Relaxed structures from a DFT study of NiSi (Pnma)

They can include metastable forms and reference structures, such as a clean host or a free molecule. Learned potentials proposed many of the starting structures, and made any amorphous part.

A crystal (NiSi), relaxed in rev-vdW-DF2:
{"group": "Pnma", "cell": {"a": 5.156, "b": 3.364, "c": 5.6}, "sites": [["Ni", "4c", 0.0077, 0.25, 0.3111], ["Si", "4c", 0.1806, 0.25, 0.9156]]}

A crystal (NiSi), relaxed in r2SCAN+rVV10:
{"group": "Pnma", "cell": {"a": 5.09, "b": 3.348, "c": 5.548}, "sites": [["Ni", "4c", 0.0081, 0.25, 0.3115], ["Si", "4c", 0.1785, 0.25, 0.9156]]}

A crystal (NiSi), relaxed in optB88-vdW:
{"group": "Pnma", "cell": {"a": 5.186, "b": 3.368, "c": 5.65}, "sites": [["Ni", "4c", 0.0064, 0.75, 0.3094], ["Si", "4c", 0.1821, 0.75, 0.917]]}

A crystal (NiSi), relaxed in RPBE:
{"group": "Pnma", "cell": {"a": 5.201, "b": 3.389, "c": 5.663}, "sites": [["Ni", "4c", 0.0079, 0.25, 0.3113], ["Si", "4c", 0.1787, 0.25, 0.9167]]}
